Relaxed structures from a DFT study of As substituting for Si at the (112)[1-10] symmetric tilt grain boundary in C11b WSi2

They can include metastable forms and reference structures, such as a clean host or a free molecule. Learned potentials proposed many of the starting structures, and made any amorphous part.

A periodic cell (1 As, 53 Si and 27 W atoms), relaxed in r2SCAN:
81
Lattice="9.6348 0 0 0 9.6348 0 4.8174 4.8174 11.7056" pbc="T T T"
W 3.209 0.001 0.003
W 6.423 0.001 0.003
W 9.633 3.212 0.003
W 9.633 6.426 0.003
Si 1.642 1.645 1.268
Si 4.816 1.61 1.289
Si 7.99 1.645 1.268
Si 1.606 4.819 1.289
Si 4.816 4.819 1.289
Si 8.025 4.819 1.289
Si 1.642 7.993 1.268
Si 4.816 8.028 1.289
Si 7.989 7.993 1.268
Si 3.215 3.218 2.618
Si 6.417 3.218 2.618
Si 9.633 3.227 2.616
Si 3.215 6.42 2.618
Si 6.417 6.42 2.618
Si 9.633 6.411 2.616
Si 3.223 9.636 2.616
Si 6.408 9.636 2.616
As 9.633 9.636 2.612
W 4.816 1.61 3.905
W 8.027 1.607 3.902
W 11.239 1.608 3.902
W 1.607 4.819 3.905
W 4.816 4.819 3.905
W 8.025 4.819 3.905
W 4.816 8.028 3.905
W 8.027 8.03 3.902
W 11.239 8.03 3.902
Si 3.214 3.217 5.198
Si 6.418 3.217 5.198
Si 9.633 3.216 5.193
Si 3.214 6.421 5.198
Si 6.418 6.421 5.198
Si 9.633 6.422 5.193
Si 3.213 9.636 5.193
Si 6.419 9.636 5.193
Si 9.633 9.636 5.25
Si 4.816 4.818 6.519
Si 8.026 4.819 6.517
Si 11.24 4.819 6.517
Si 4.816 8.029 6.517
Si 8.022 8.025 6.519
Si 11.244 8.025 6.519
Si 4.816 11.243 6.517
Si 8.022 11.247 6.519
Si 11.244 11.247 6.519
W 6.421 3.213 7.806
W 9.633 3.214 7.804
W 12.845 3.213 7.806
W 6.421 6.424 7.806
W 9.633 6.424 7.804
W 12.845 6.424 7.806
W 3.211 9.636 7.804
W 6.421 9.636 7.804
W 9.633 9.636 7.809
Si 4.816 4.819 9.095
Si 8.028 4.819 9.093
Si 11.238 4.819 9.093
Si 4.816 8.031 9.093
Si 8.027 8.03 9.093
Si 11.24 8.03 9.093
Si 4.816 11.241 9.093
Si 8.027 11.242 9.093
Si 11.239 11.242 9.093
Si 6.419 6.422 10.412
Si 9.633 6.426 10.414
Si 12.847 6.422 10.412
Si 6.423 9.636 10.414
Si 9.633 9.636 10.412
Si 12.844 9.636 10.414
Si 9.633 12.846 10.414
Si 6.419 12.85 10.412
Si 12.847 12.85 10.412
W 4.816 4.819 11.696
W 8.031 8.034 11.703
W 11.235 8.034 11.703
W 8.031 11.238 11.703
W 11.235 11.238 11.703

A periodic cell (112 Si and 56 W atoms), relaxed in r2SCAN with the first 20 atoms held:
168
Lattice="9.0838 0 0 4.5419 9.0292 0 0 0 28.2656" pbc="T T T"
W 1.135 0.499 0
W 5.677 0.499 0
W 5.677 5.014 0
W 10.219 5.014 0
Si 3.406 3.991 1.119
Si 7.948 3.991 1.119
Si 7.948 8.506 1.119
Si 12.49 8.506 1.119
Si 5.677 2.716 1.341
Si 10.219 2.716 1.341
Si 5.677 7.231 1.341
Si 10.219 7.231 1.341
Si 5.677 2.716 26.925
Si 10.219 2.716 26.925
Si 5.677 7.231 26.925
Si 10.219 7.231 26.925
Si 3.406 3.991 27.147
Si 7.948 3.991 27.147
Si 7.948 8.506 27.147
Si 12.49 8.506 27.147
W 3.406 1.678 2.212
W 7.948 1.677 2.212
W 3.406 6.192 2.212
W 7.948 6.192 2.212
Si 1.135 0.54 2.763
Si 5.677 0.54 2.763
Si 5.677 5.055 2.763
Si 10.219 5.055 2.763
Si 3.406 3.943 3.557
Si 7.948 3.943 3.557
Si 7.948 8.457 3.557
Si 12.49 8.457 3.557
W 5.677 2.807 4.098
W 10.219 2.807 4.099
W 5.677 7.321 4.099
W 10.219 7.321 4.098
Si 3.406 1.686 4.759
Si 7.948 1.686 4.759
Si 3.406 6.201 4.759
Si 7.948 6.201 4.759
Si 1.135 0.546 5.423
Si 5.677 0.546 5.423
Si 5.677 5.061 5.423
Si 10.219 5.061 5.423
W 3.406 3.947 6.105
W 7.948 3.947 6.105
W 7.948 8.462 6.105
W 12.489 8.462 6.105
Si 5.677 2.826 6.718
Si 10.218 2.826 6.718
Si 5.677 7.341 6.718
Si 10.218 7.341 6.718
Si 3.406 1.688 7.414
Si 7.947 1.688 7.414
Si 3.406 6.203 7.414
Si 7.947 6.203 7.414
W 1.135 0.567 8.027
W 5.676 0.568 8.027
W 5.676 5.082 8.027
W 10.218 5.082 8.027
Si 3.405 3.968 8.709
Si 7.947 3.968 8.709
Si 7.947 8.483 8.71
Si 12.489 8.483 8.709
Si 5.676 2.828 9.373
Si 10.218 2.828 9.373
Si 5.676 7.343 9.373
Si 10.218 7.343 9.373
W 3.405 1.708 10.034
W 7.947 1.708 10.034
W 3.405 6.222 10.034
W 7.947 6.223 10.034
Si 1.134 0.571 10.575
Si 5.676 0.572 10.575
Si 5.676 5.086 10.576
Si 10.218 5.086 10.575
Si 3.405 3.974 11.369
Si 7.947 3.974 11.37
Si 7.947 8.489 11.37
Si 12.489 8.488 11.369
W 5.676 2.837 11.92
W 10.218 2.837 11.92
W 5.676 7.351 11.92
W 10.218 7.351 11.92
Si 3.405 1.798 12.791
Si 7.947 1.798 12.791
Si 3.405 6.312 12.791
Si 7.947 6.313 12.791
Si 1.133 0.523 13.013
Si 5.676 0.523 13.013
Si 5.676 5.037 13.013
Si 10.218 5.037 13.013
W 3.405 4.016 14.132
W 7.947 4.016 14.132
W 7.947 8.531 14.132
W 12.488 8.531 14.133
Si 1.135 0.523 15.252
Si 5.677 0.524 15.252
Si 5.677 5.038 15.252
Si 10.218 5.038 15.252
Si 3.406 1.798 15.473
Si 7.947 1.798 15.473
Si 3.406 6.313 15.474
Si 7.947 6.313 15.473
W 5.676 2.837 16.345
W 10.218 2.837 16.345
W 5.676 7.352 16.345
W 10.218 7.352 16.345
Si 3.405 3.974 16.896
Si 7.947 3.974 16.896
Si 7.947 8.489 16.896
Si 12.489 8.489 16.896
Si 1.135 0.572 17.69
Si 5.677 0.572 17.69
Si 5.677 5.087 17.69
Si 10.219 5.087 17.69
W 3.406 1.708 18.231
W 7.947 1.708 18.232
W 3.406 6.223 18.231
W 7.947 6.223 18.231
Si 5.677 2.829 18.892
Si 10.218 2.829 18.892
Si 5.677 7.343 18.892
Si 10.219 7.343 18.892
Si 3.406 3.969 19.556
Si 7.948 3.969 19.556
Si 7.948 8.484 19.556
Si 12.49 8.483 19.556
W 1.135 0.568 20.238
W 5.677 0.568 20.238
W 5.677 5.083 20.238
W 10.219 5.083 20.238
Si 3.406 1.689 20.851
Si 7.948 1.689 20.851
Si 3.406 6.203 20.851
Si 7.948 6.203 20.851
Si 5.677 2.827 21.547
Si 10.219 2.827 21.547
Si 5.677 7.342 21.547
Si 10.219 7.341 21.547
W 3.406 3.948 22.16
W 7.948 3.948 22.16
W 7.948 8.462 22.16
W 12.49 8.462 22.16
Si 1.135 0.547 22.842
Si 5.677 0.547 22.842
Si 5.677 5.061 22.842
Si 10.219 5.061 22.842
Si 3.406 1.687 23.506
Si 7.948 1.687 23.506
Si 3.406 6.201 23.506
Si 7.948 6.201 23.506
W 5.677 2.808 24.166
W 10.219 2.807 24.167
W 5.677 7.322 24.167
W 10.219 7.322 24.167
Si 3.406 3.943 24.708
Si 7.948 3.943 24.709
Si 7.948 8.458 24.709
Si 12.49 8.458 24.709
Si 1.135 0.541 25.502
Si 5.677 0.541 25.502
Si 5.677 5.056 25.502
Si 10.219 5.056 25.502
W 3.406 1.678 26.053
W 7.948 1.678 26.053
W 3.406 6.192 26.053
W 7.948 6.192 26.053

A periodic cell (1 As, 111 Si and 56 W atoms), relaxed in r2SCAN with the first 20 atoms held:
168
Lattice="9.0838 0 0 4.5419 9.0292 0 0 0 28.2656" pbc="T T T"
W 1.135 0.499 0
W 5.677 0.499 0
W 5.677 5.014 0
W 10.219 5.014 0
Si 3.406 3.992 1.119
Si 7.948 3.992 1.119
Si 7.948 8.506 1.119
Si 12.49 8.506 1.119
Si 5.677 2.716 1.341
Si 10.219 2.716 1.341
Si 5.677 7.231 1.341
Si 10.219 7.231 1.341
Si 5.677 2.716 26.925
Si 10.219 2.716 26.925
Si 5.677 7.231 26.925
Si 10.219 7.231 26.925
Si 3.406 3.992 27.147
Si 7.948 3.992 27.147
Si 7.948 8.506 27.147
Si 12.49 8.506 27.147
W 3.406 1.677 2.215
W 7.948 1.677 2.215
W 3.406 6.192 2.215
W 7.948 6.192 2.215
Si 1.135 0.541 2.768
Si 5.677 0.541 2.764
Si 5.677 5.056 2.766
Si 10.219 5.055 2.765
Si 3.406 3.943 3.559
Si 7.948 3.943 3.559
Si 7.947 8.458 3.56
Si 12.491 8.458 3.56
W 5.677 2.808 4.101
W 10.219 2.807 4.103
W 5.677 7.323 4.103
W 10.219 7.322 4.102
Si 3.406 1.687 4.762
Si 7.948 1.687 4.762
Si 3.406 6.202 4.762
Si 7.948 6.202 4.762
Si 1.135 0.548 5.439
Si 5.677 0.547 5.425
Si 5.677 5.063 5.428
Si 10.219 5.061 5.425
W 3.405 3.948 6.11
W 7.949 3.948 6.11
W 7.947 8.464 6.112
W 12.491 8.464 6.112
Si 5.677 2.828 6.72
Si 10.219 2.826 6.721
Si 5.677 7.344 6.723
Si 10.219 7.343 6.721
Si 3.406 1.687 7.418
Si 7.948 1.687 7.417
Si 3.408 6.206 7.415
Si 7.946 6.206 7.415
W 5.677 0.569 8.03
W 5.677 5.083 8.031
W 10.219 5.085 8.036
W 1.135 0.571 8.058
Si 3.407 3.97 8.713
Si 7.947 3.97 8.713
Si 7.943 8.489 8.725
Si 12.494 8.489 8.725
Si 5.677 2.831 9.375
Si 10.219 2.804 9.355
Si 10.219 7.344 9.365
Si 5.677 7.361 9.369
W 3.405 1.713 10.048
W 7.949 1.713 10.049
W 3.409 6.23 10.04
W 7.944 6.23 10.039
Si 5.677 0.56 10.566
Si 5.677 5.101 10.587
Si 10.219 5.095 10.573
Si 1.135 0.586 10.739
Si 3.41 3.98 11.364
Si 7.943 3.98 11.364
Si 7.927 8.495 11.392
Si 12.51 8.495 11.392
W 5.677 2.838 11.913
W 10.218 2.885 11.933
W 5.677 7.312 11.926
W 10.218 7.345 11.918
Si 3.433 1.747 12.738
Si 7.92 1.747 12.738
Si 3.376 6.278 12.771
Si 7.977 6.278 12.771
Si 5.677 0.527 12.995
Si 5.677 5.034 13.012
Si 10.218 5.064 13.014
Si 1.135 1.93 14.133
W 3.381 3.997 14.132
W 7.971 3.997 14.132
W 8.152 8.468 14.132
W 12.285 8.467 14.133
As 5.677 8.574 14.133
Si 5.677 0.527 15.271
Si 5.676 5.034 15.254
Si 10.218 5.065 15.251
Si 3.433 1.747 15.527
Si 7.92 1.747 15.527
Si 3.375 6.278 15.494
Si 7.977 6.279 15.494
W 10.218 2.885 16.332
W 5.676 7.313 16.339
W 10.218 7.346 16.347
W 5.676 2.838 16.352
Si 3.41 3.981 16.901
Si 7.942 3.981 16.901
Si 7.926 8.495 16.874
Si 12.509 8.495 16.874
Si 1.134 0.587 17.526
Si 5.676 0.56 17.699
Si 5.676 5.101 17.679
Si 10.218 5.095 17.692
W 3.404 1.713 18.217
W 7.948 1.713 18.217
W 3.408 6.23 18.226
W 7.944 6.23 18.226
Si 5.676 2.831 18.89
Si 10.218 2.804 18.91
Si 10.218 7.344 18.901
Si 5.676 7.361 18.896
Si 7.943 8.49 19.54
Si 12.493 8.49 19.54
Si 3.406 3.97 19.552
Si 7.946 3.97 19.552
W 1.134 0.571 20.207
W 5.676 0.569 20.236
W 5.676 5.083 20.235
W 10.218 5.085 20.23
Si 3.405 1.688 20.848
Si 7.947 1.688 20.848
Si 3.407 6.207 20.85
Si 7.945 6.207 20.85
Si 5.676 2.829 21.546
Si 10.218 2.826 21.544
Si 5.676 7.344 21.542
Si 10.218 7.343 21.544
W 3.404 3.948 22.156
W 7.949 3.948 22.156
W 7.946 8.464 22.154
W 12.49 8.464 22.154
Si 1.135 0.549 22.826
Si 5.677 0.547 22.841
Si 5.677 5.063 22.838
Si 10.218 5.061 22.84
Si 3.406 1.688 23.503
Si 7.948 1.687 23.503
Si 3.406 6.202 23.503
Si 7.947 6.202 23.503
W 5.677 2.808 24.164
W 10.219 2.807 24.162
W 5.677 7.323 24.162
W 10.219 7.323 24.163
Si 3.406 3.943 24.706
Si 7.948 3.943 24.707
Si 7.947 8.458 24.706
Si 12.49 8.458 24.706
Si 1.135 0.542 25.497
Si 5.677 0.541 25.501
Si 5.677 5.057 25.499
Si 10.219 5.056 25.5
W 3.406 1.677 26.051
W 7.948 1.677 26.051
W 3.406 6.192 26.051
W 7.948 6.192 26.051

A periodic cell (112 Si and 56 W atoms), relaxed in r2SCAN with the first 20 atoms held:
168
Lattice="9.0838 0 0 4.5419 9.0292 0 0 0 28.2656" pbc="T T T"
W 1.135 0.499 0
W 5.677 0.499 0
W 5.677 5.014 0
W 10.219 5.014 0
Si 3.406 3.992 1.119
Si 7.948 3.992 1.119
Si 7.948 8.506 1.119
Si 12.49 8.506 1.119
Si 5.677 2.716 1.341
Si 10.219 2.716 1.341
Si 5.677 7.231 1.341
Si 10.219 7.231 1.341
Si 5.677 2.716 26.925
Si 10.219 2.716 26.925
Si 5.677 7.231 26.925
Si 10.219 7.231 26.925
Si 3.406 3.992 27.147
Si 7.948 3.992 27.147
Si 7.948 8.506 27.147
Si 12.49 8.506 27.147
W 3.406 1.677 2.216
W 7.949 1.677 2.216
W 3.406 6.192 2.216
W 7.949 6.192 2.216
Si 1.135 0.541 2.77
Si 5.677 0.541 2.767
Si 5.677 5.057 2.768
Si 10.219 5.056 2.767
Si 3.406 3.943 3.561
Si 7.948 3.943 3.561
Si 7.947 8.458 3.562
Si 12.491 8.458 3.562
W 5.677 2.808 4.104
W 10.219 2.806 4.106
W 5.677 7.322 4.106
W 10.219 7.322 4.104
Si 3.406 1.687 4.765
Si 7.949 1.687 4.765
Si 3.407 6.202 4.765
Si 7.948 6.202 4.765
Si 1.135 0.547 5.443
Si 5.677 0.547 5.429
Si 5.677 5.062 5.432
Si 10.219 5.061 5.429
W 3.405 3.947 6.113
W 7.949 3.946 6.113
W 7.947 8.463 6.115
W 12.491 8.463 6.115
Si 5.677 2.828 6.724
Si 10.219 2.825 6.726
Si 5.677 7.344 6.728
Si 10.219 7.343 6.725
Si 3.406 1.686 7.423
Si 7.949 1.686 7.423
Si 3.408 6.206 7.421
Si 7.947 6.206 7.421
W 5.677 0.569 8.034
W 5.677 5.082 8.035
W 10.219 5.083 8.036
W 1.135 0.569 8.064
Si 3.407 3.97 8.718
Si 7.947 3.97 8.718
Si 7.944 8.488 8.73
Si 12.494 8.488 8.73
Si 5.677 2.831 9.382
Si 10.219 2.804 9.364
Si 10.219 7.344 9.373
Si 5.677 7.36 9.381
W 3.405 6.226 10.04
W 7.949 6.226 10.039
W 3.403 1.71 10.056
W 7.951 1.71 10.056
Si 5.677 0.56 10.571
Si 5.677 5.105 10.593
Si 10.219 5.093 10.576
Si 1.135 0.586 10.744
Si 3.411 3.979 11.368
Si 7.943 3.979 11.369
Si 7.921 8.493 11.404
Si 12.516 8.493 11.405
W 5.677 2.835 11.919
W 10.219 2.889 11.939
W 5.677 7.311 11.935
W 10.219 7.346 11.921
Si 3.426 1.743 12.743
Si 7.929 1.743 12.744
Si 3.382 6.279 12.776
Si 7.971 6.279 12.776
Si 5.677 0.523 13
Si 5.677 5.03 13.014
Si 10.219 5.068 13.017
Si 1.14 1.881 14.132
W 3.378 3.988 14.133
W 7.974 3.988 14.132
Si 5.676 8.545 14.133
W 8.1 8.465 14.132
W 12.336 8.464 14.133
Si 10.218 5.067 15.249
Si 5.676 0.523 15.265
Si 5.676 5.03 15.252
Si 3.425 1.743 15.522
Si 7.929 1.743 15.521
Si 3.382 6.279 15.489
Si 7.971 6.279 15.489
W 5.676 2.835 16.347
W 10.218 2.888 16.326
W 5.676 7.311 16.33
W 10.218 7.345 16.344
Si 3.41 3.979 16.897
Si 7.942 3.979 16.897
Si 7.92 8.492 16.861
Si 12.515 8.492 16.861
Si 1.134 0.585 17.521
Si 5.676 0.559 17.694
Si 5.676 5.105 17.672
Si 10.218 5.093 17.69
W 3.402 1.71 18.209
W 7.95 1.71 18.209
W 3.404 6.226 18.226
W 7.948 6.226 18.226
Si 5.676 2.83 18.884
Si 10.218 2.804 18.902
Si 10.218 7.343 18.892
Si 5.676 7.36 18.885
Si 3.406 3.97 19.547
Si 7.947 3.97 19.547
Si 7.943 8.487 19.535
Si 12.493 8.487 19.535
W 1.135 0.569 20.201
W 5.676 0.569 20.232
W 5.676 5.082 20.231
W 10.218 5.082 20.23
Si 3.405 1.686 20.843
Si 7.948 1.686 20.843
Si 3.407 6.206 20.845
Si 7.946 6.205 20.845
Si 5.676 2.828 21.542
Si 10.218 2.825 21.539
Si 5.676 7.343 21.537
Si 10.218 7.342 21.54
W 3.405 3.947 22.153
W 7.948 3.946 22.153
W 7.946 8.463 22.151
W 12.491 8.463 22.151
Si 1.135 0.547 22.823
Si 5.677 0.547 22.837
Si 5.677 5.062 22.834
Si 10.219 5.061 22.837
Si 3.406 1.687 23.5
Si 7.948 1.687 23.5
Si 3.406 6.202 23.5
Si 7.948 6.202 23.5
W 5.677 2.808 24.162
W 10.219 2.806 24.159
W 5.677 7.322 24.16
W 10.219 7.322 24.161
Si 3.406 3.943 24.705
Si 7.948 3.943 24.705
Si 7.947 8.457 24.704
Si 12.49 8.457 24.704
Si 1.135 0.541 25.495
Si 5.677 0.541 25.499
Si 5.677 5.057 25.497
Si 10.219 5.056 25.498
W 3.406 1.677 26.05
W 7.949 1.677 26.05
W 3.406 6.192 26.05
W 7.948 6.192 26.05

A periodic cell (1 As, 111 Si and 56 W atoms), relaxed in r2SCAN with the first 20 atoms held:
168
Lattice="9.0838 0 0 4.5419 9.0292 0 0 0 28.2656" pbc="T T T"
W 1.135 0.499 0
W 5.677 0.499 0
W 5.677 5.014 0
W 10.219 5.014 0
Si 3.406 3.992 1.119
Si 7.948 3.992 1.119
Si 7.948 8.506 1.119
Si 12.49 8.506 1.119
Si 5.677 2.716 1.341
Si 10.219 2.716 1.341
Si 5.677 7.231 1.341
Si 10.219 7.231 1.341
Si 5.677 2.716 26.925
Si 10.219 2.716 26.925
Si 5.677 7.231 26.925
Si 10.219 7.231 26.925
Si 3.406 3.992 27.147
Si 7.948 3.992 27.147
Si 7.948 8.506 27.147
Si 12.49 8.506 27.147
W 3.406 1.677 2.212
W 7.948 1.677 2.212
W 3.406 6.192 2.212
W 7.948 6.192 2.212
Si 1.135 0.54 2.759
Si 5.677 0.54 2.759
Si 5.677 5.054 2.759
Si 10.219 5.054 2.759
Si 3.406 3.942 3.554
Si 7.948 3.942 3.555
Si 7.948 8.457 3.555
Si 12.49 8.457 3.555
W 5.677 2.806 4.097
W 10.219 2.806 4.097
W 5.677 7.321 4.098
W 10.219 7.321 4.098
Si 3.406 1.686 4.755
Si 7.948 1.686 4.756
Si 3.406 6.201 4.755
Si 7.948 6.2 4.755
Si 1.135 0.545 5.418
Si 5.677 0.545 5.418
Si 5.677 5.06 5.418
Si 10.218 5.06 5.418
W 3.406 3.947 6.103
W 7.948 3.947 6.104
W 7.948 8.462 6.104
W 12.489 8.462 6.104
Si 5.677 2.826 6.712
Si 10.218 2.826 6.712
Si 5.677 7.341 6.712
Si 10.218 7.341 6.712
Si 3.406 1.688 7.404
Si 7.947 1.687 7.41
Si 3.406 6.202 7.407
Si 7.947 6.201 7.408
W 1.137 0.569 8.026
W 5.674 0.569 8.026
W 5.676 5.081 8.025
W 10.219 5.081 8.025
Si 3.405 3.968 8.696
Si 7.947 3.965 8.699
Si 7.947 8.483 8.696
Si 12.489 8.487 8.701
Si 5.679 2.828 9.367
Si 10.216 2.828 9.367
Si 5.675 7.342 9.365
Si 10.219 7.342 9.365
W 3.405 1.708 10.041
W 7.947 1.71 10.036
W 3.405 6.229 10.031
W 7.947 6.22 10.027
Si 1.136 0.57 10.572
Si 5.674 0.57 10.572
Si 5.682 5.088 10.57
Si 10.212 5.088 10.57
Si 3.405 4.016 11.329
Si 7.947 8.441 11.326
Si 7.947 3.981 11.368
Si 12.489 8.481 11.355
W 5.678 2.835 11.911
W 10.216 2.835 11.911
W 5.681 7.347 11.918
W 10.213 7.347 11.918
As 3.405 1.793 12.81
Si 7.947 1.813 12.795
Si 3.406 6.31 12.803
Si 7.947 6.314 12.808
Si 1.038 0.498 13.021
Si 5.773 0.498 13.021
Si 5.677 5.035 13.017
Si 10.217 5.035 13.017
W 7.947 4.021 14.134
W 12.489 8.527 14.137
W 3.405 4.029 14.151
W 7.947 8.523 14.153
Si 1.161 0.534 15.25
Si 5.65 0.534 15.25
Si 5.675 5.046 15.257
Si 10.22 5.046 15.257
Si 7.947 1.798 15.488
Si 3.406 6.316 15.487
Si 7.947 6.315 15.483
Si 3.405 1.797 15.568
W 5.673 2.844 16.351
W 10.221 2.844 16.351
W 5.677 7.358 16.35
W 10.217 7.358 16.35
Si 3.405 3.989 16.912
Si 7.947 3.979 16.902
Si 7.947 8.488 16.91
Si 12.489 8.494 16.897
Si 1.13 0.575 17.696
Si 5.681 0.575 17.696
Si 5.678 5.092 17.697
Si 10.216 5.092 17.697
W 3.405 1.713 18.241
W 7.947 1.715 18.231
W 3.405 6.229 18.235
W 7.947 6.227 18.234
Si 5.676 2.833 18.901
Si 10.219 2.833 18.901
Si 5.676 7.347 18.899
Si 10.219 7.348 18.899
Si 3.405 3.974 19.566
Si 7.947 3.972 19.563
Si 7.947 8.487 19.564
Si 12.489 8.488 19.561
W 1.135 0.572 20.242
W 5.677 0.572 20.242
W 5.677 5.086 20.241
W 10.218 5.086 20.241
Si 3.406 1.69 20.863
Si 7.948 1.691 20.857
Si 3.406 6.207 20.858
Si 7.948 6.206 20.857
Si 5.677 2.83 21.552
Si 10.218 2.83 21.552
Si 5.677 7.345 21.552
Si 10.219 7.345 21.552
W 3.406 3.95 22.164
W 7.948 3.95 22.163
W 7.948 8.464 22.164
W 12.49 8.465 22.163
Si 1.135 0.548 22.847
Si 5.677 0.548 22.847
Si 5.677 5.063 22.847
Si 10.219 5.063 22.847
Si 3.406 1.688 23.511
Si 7.948 1.688 23.51
Si 3.406 6.203 23.51
Si 7.948 6.203 23.51
W 5.677 2.808 24.169
W 10.219 2.808 24.169
W 5.677 7.323 24.169
W 10.219 7.323 24.169
Si 3.406 3.944 24.711
Si 7.948 3.944 24.711
Si 7.948 8.459 24.711
Si 12.49 8.459 24.711
Si 1.135 0.541 25.505
Si 5.677 0.541 25.505
Si 5.677 5.056 25.505
Si 10.219 5.056 25.505
W 3.406 1.678 26.055
W 7.948 1.678 26.055
W 3.406 6.193 26.055
W 7.948 6.193 26.055

A periodic cell (1 As, 111 Si and 56 W atoms), relaxed in r2SCAN with the first 20 atoms held:
168
Lattice="9.0838 0 0 4.5419 9.0292 0 0 0 28.2656" pbc="T T T"
W 1.135 0.499 0
W 5.677 0.499 0
W 5.677 5.014 0
W 10.219 5.014 0
Si 3.406 3.992 1.119
Si 7.948 3.992 1.119
Si 7.948 8.506 1.119
Si 12.49 8.506 1.119
Si 5.677 2.716 1.341
Si 10.219 2.716 1.341
Si 5.677 7.231 1.341
Si 10.219 7.231 1.341
Si 5.677 2.716 26.925
Si 10.219 2.716 26.925
Si 5.677 7.231 26.925
Si 10.219 7.231 26.925
Si 3.406 3.992 27.147
Si 7.948 3.992 27.147
Si 7.948 8.506 27.147
Si 12.49 8.506 27.147
W 3.406 1.677 2.212
W 7.948 1.677 2.213
W 3.406 6.192 2.212
W 7.948 6.192 2.213
Si 1.135 0.54 2.759
Si 5.677 0.54 2.759
Si 5.677 5.055 2.759
Si 10.219 5.055 2.759
Si 3.406 3.942 3.551
Si 7.948 3.942 3.555
Si 7.948 8.457 3.554
Si 12.49 8.458 3.555
W 5.677 2.807 4.098
W 10.219 2.807 4.098
W 5.677 7.322 4.099
W 10.219 7.322 4.099
Si 3.406 1.686 4.754
Si 7.948 1.687 4.756
Si 3.406 6.202 4.755
Si 7.948 6.201 4.755
Si 1.134 0.546 5.419
Si 5.678 0.546 5.419
Si 5.677 5.061 5.417
Si 10.219 5.061 5.417
W 3.406 3.948 6.097
W 7.948 3.949 6.106
W 7.947 8.462 6.105
W 12.489 8.463 6.104
Si 5.678 2.827 6.71
Si 10.217 2.827 6.711
Si 5.676 7.343 6.712
Si 10.218 7.343 6.712
Si 3.405 1.682 7.406
Si 7.947 1.688 7.409
Si 3.405 6.209 7.412
Si 7.947 6.204 7.407
W 1.135 0.57 8.028
W 5.676 0.57 8.028
W 5.675 5.083 8.028
W 10.219 5.083 8.028
Si 3.405 3.962 8.653
Si 7.947 3.97 8.703
Si 7.947 8.479 8.701
Si 12.489 8.486 8.706
Si 5.684 2.826 9.362
Si 10.21 2.826 9.362
Si 5.667 7.349 9.366
Si 10.227 7.349 9.366
W 3.405 1.707 10.028
W 7.947 1.712 10.043
W 3.405 6.231 10.024
W 7.947 6.232 10.03
Si 1.137 0.572 10.577
Si 5.674 0.572 10.577
Si 5.73 5.107 10.567
Si 10.164 5.107 10.567
As 3.405 3.965 11.362
Si 7.947 3.968 11.374
Si 7.947 8.487 11.37
Si 12.489 8.485 11.364
W 5.672 2.837 11.918
W 10.221 2.836 11.918
W 5.67 7.349 11.918
W 10.224 7.349 11.917
Si 7.947 1.795 12.805
Si 3.405 6.345 12.844
Si 7.947 6.318 12.8
Si 3.405 1.754 12.855
Si 1.123 0.52 13.02
Si 5.687 0.52 13.02
Si 5.702 5.043 13.028
Si 10.191 5.043 13.028
W 3.405 4.02 14.137
W 7.947 4.02 14.129
W 7.947 8.529 14.141
W 12.489 8.543 14.14
Si 1.136 0.53 15.261
Si 5.675 0.53 15.261
Si 5.673 5.044 15.264
Si 10.221 5.044 15.264
Si 3.405 1.8 15.498
Si 7.947 1.805 15.489
Si 3.405 6.317 15.493
Si 7.947 6.311 15.491
W 5.674 2.842 16.353
W 10.22 2.842 16.353
W 5.676 7.356 16.353
W 10.218 7.357 16.353
Si 3.405 3.979 16.911
Si 7.947 3.978 16.905
Si 7.947 8.492 16.906
Si 12.489 8.495 16.906
Si 1.134 0.575 17.699
Si 5.677 0.575 17.699
Si 5.676 5.09 17.7
Si 10.218 5.09 17.7
W 3.405 1.712 18.237
W 7.947 1.713 18.237
W 3.405 6.227 18.238
W 7.947 6.226 18.236
Si 5.676 2.831 18.901
Si 10.218 2.831 18.901
Si 5.676 7.346 18.901
Si 10.218 7.346 18.9
Si 3.405 3.972 19.565
Si 7.947 3.972 19.564
Si 7.947 8.486 19.564
Si 12.489 8.487 19.564
W 1.135 0.571 20.244
W 5.676 0.571 20.244
W 5.676 5.085 20.244
W 10.218 5.085 20.244
Si 3.406 1.69 20.859
Si 7.948 1.691 20.858
Si 3.406 6.205 20.859
Si 7.947 6.205 20.859
Si 5.677 2.829 21.553
Si 10.218 2.829 21.553
Si 5.677 7.344 21.553
Si 10.218 7.344 21.553
W 3.406 3.949 22.165
W 7.948 3.949 22.165
W 7.948 8.464 22.164
W 12.489 8.464 22.164
Si 1.135 0.548 22.848
Si 5.677 0.548 22.848
Si 5.677 5.062 22.848
Si 10.219 5.062 22.848
Si 3.406 1.688 23.51
Si 7.948 1.688 23.51
Si 3.406 6.203 23.51
Si 7.948 6.203 23.51
W 5.677 2.808 24.17
W 10.219 2.808 24.17
W 5.677 7.323 24.17
W 10.219 7.322 24.17
Si 3.406 3.944 24.711
Si 7.948 3.944 24.711
Si 7.948 8.459 24.711
Si 12.49 8.459 24.711
Si 1.135 0.541 25.505
Si 5.677 0.541 25.505
Si 5.677 5.056 25.505
Si 10.219 5.056 25.505
W 3.406 1.678 26.056
W 7.948 1.678 26.056
W 3.406 6.192 26.055
W 7.948 6.192 26.055
